Relaxed surfaces of In5S7 (C2/m)

Miller indices refer to the conventional cell with roughly a = 12.9 Å, b = 3.8 Å, c = 11.6 Å, beta = 96.4°. A slab's termination, or an adsorbate's site, needn't be the most stable one. Unless it was free, the lattice is the bulk crystal's, which may come from another functional.

A (001) slab (5 In and 7 S atoms), relaxed in RPBE with the first 7 atoms held:
12
Lattice="3.8678 0 0 -1.9339 6.6596 0 0 0 24.0701" pbc="T T F"
S 0 3.524 5.919
In 1.934 2.162 7.011
S 0 0.247 7.398
In 0 5.118 7.943
S 1.934 3.737 9.187
S 0 1.184 11.238
In 1.934 2.866 11.762
S 0 4.726 12.572
In 0 0.031 13.567
S 1.934 1.834 14.426
In 0 3.775 14.973
S 1.934 5.243 15.829

A (001) slab with H added as an adsorbate (1 H, 10 In and 14 S atoms), relaxed in RPBE with the first 14 atoms held:
25
Lattice="1.9339 6.6596 0 -7.7356 0 0 0 0 24.0701" pbc="T T F"
S -5.802 5.231 5.733
S -1.934 5.231 5.733
In -3.868 3.756 6.577
In 0 3.756 6.577
S -5.802 1.815 7.138
S -1.934 1.815 7.138
In -3.868 0.025 7.997
In 0 0.025 7.997
S -3.868 4.7 8.979
S 0 4.7 8.979
In -5.802 2.866 9.808
In -1.934 2.866 9.808
S -3.868 1.184 10.332
S 0 1.184 10.332
S -1.918 3.719 12.408
S -5.789 3.848 12.397
H -0.002 0.739 12.702
In -3.764 5.205 13.533
In -0.073 5.161 13.6
S 0.021 0.402 14.037
S -3.849 0.4 14.204
In -5.699 2.376 14.644
In -2.005 2.324 14.734
S 0.027 3.661 15.714
S -3.862 3.822 15.737

A (001) slab with H added as an adsorbate (1 H, 10 In and 14 S atoms), relaxed in RPBE with the first 14 atoms held:
25
Lattice="1.9339 6.6596 0 -7.7356 0 0 0 0 24.0701" pbc="T T F"
S -3.868 3.524 5.919
S 0 3.524 5.919
In -5.802 2.162 7.011
In -1.934 2.162 7.011
S -3.868 0.247 7.398
S 0 0.247 7.398
In -3.868 5.118 7.943
In 0 5.118 7.943
S -5.802 3.737 9.187
S -1.934 3.737 9.187
S -3.868 1.184 11.238
S 0 1.184 11.238
In -5.802 2.866 11.762
In -1.934 2.866 11.762
S -3.792 4.608 12.635
S -0.115 4.626 12.742
In -2.207 6.604 13.429
In -0.11 0.044 13.691
S -5.656 1.951 14.306
In -3.82 3.665 15.072
S -1.904 1.946 15.193
In -0.254 3.845 15.158
S -2.11 5.562 15.784
S -5.98 4.457 16.708
H -6.006 3.259 17.352

A (001) slab with H added as an adsorbate (1 H, 10 In and 14 S atoms), relaxed in RPBE with the first 14 atoms held:
25
Lattice="1.9339 6.6596 0 -7.7356 0 0 0 0 24.0701" pbc="T T F"
S -3.868 3.524 5.919
S 0 3.524 5.919
In -5.802 2.162 7.011
In -1.934 2.162 7.011
S -3.868 0.247 7.398
S 0 0.247 7.398
In -3.868 5.118 7.943
In 0 5.118 7.943
S -5.802 3.737 9.187
S -1.934 3.737 9.187
S -3.868 1.184 11.238
S 0 1.184 11.238
In -5.802 2.866 11.762
In -1.934 2.866 11.762
S -3.788 4.779 12.377
S 0.076 4.611 12.807
In -0.274 0.031 13.436
In -3.934 0.254 13.592
S -1.964 1.877 14.293
S -5.615 2.064 14.374
In -3.92 3.976 14.762
In 0.042 4.015 15.409
S -2.073 5.47 15.705
S -5.68 5.652 15.688
H 0.039 2.941 16.763

A (001) slab with OH added as an adsorbate (1 H, 10 In, 1 O and 14 S atoms), relaxed in RPBE with the first 14 atoms held:
26
Lattice="1.9339 6.6596 0 -7.7356 0 0 0 0 24.0701" pbc="T T F"
S -3.868 3.524 5.919
S 0 3.524 5.919
In -5.802 2.162 7.011
In -1.934 2.162 7.011
S -3.868 0.247 7.398
S 0 0.247 7.398
In -3.868 5.118 7.943
In 0 5.118 7.943
S -5.802 3.737 9.187
S -1.934 3.737 9.187
S -3.868 1.184 11.238
S 0 1.184 11.238
In -5.802 2.866 11.762
In -1.934 2.866 11.762
S -3.782 4.779 12.39
S 0.083 4.62 12.742
In -0.263 0.01 13.419
In -3.931 0.248 13.597
S -1.947 1.892 14.275
S -5.618 2.081 14.392
In -3.901 3.978 14.787
In 0.051 3.986 15.349
S -2.037 5.459 15.703
S -5.684 5.644 15.672
H 0.365 2.068 16.989
O -0.023 2.953 17.094

A (001) slab (10 In and 14 S atoms), relaxed in RPBE with the first 14 atoms held:
24
Lattice="1.9339 6.6596 0 -7.7356 0 0 0 0 24.0701" pbc="T T F"
S -3.868 3.524 5.919
S 0 3.524 5.919
In -5.802 2.162 7.011
In -1.934 2.162 7.011
S -3.868 0.247 7.398
S 0 0.247 7.398
In -3.868 5.118 7.943
In 0 5.118 7.943
S -5.802 3.737 9.187
S -1.934 3.737 9.187
S -3.868 1.184 11.238
S 0 1.184 11.238
In -5.802 2.866 11.762
In -1.934 2.866 11.762
S -3.888 4.728 12.567
S -0.018 4.723 12.568
In -7.726 0.028 13.567
In -3.859 0.035 13.57
S -5.8 1.832 14.428
S -1.936 1.832 14.428
In -3.871 3.772 14.966
In -0.001 3.774 14.972
S -5.802 5.237 15.833
S -1.94 5.239 15.827
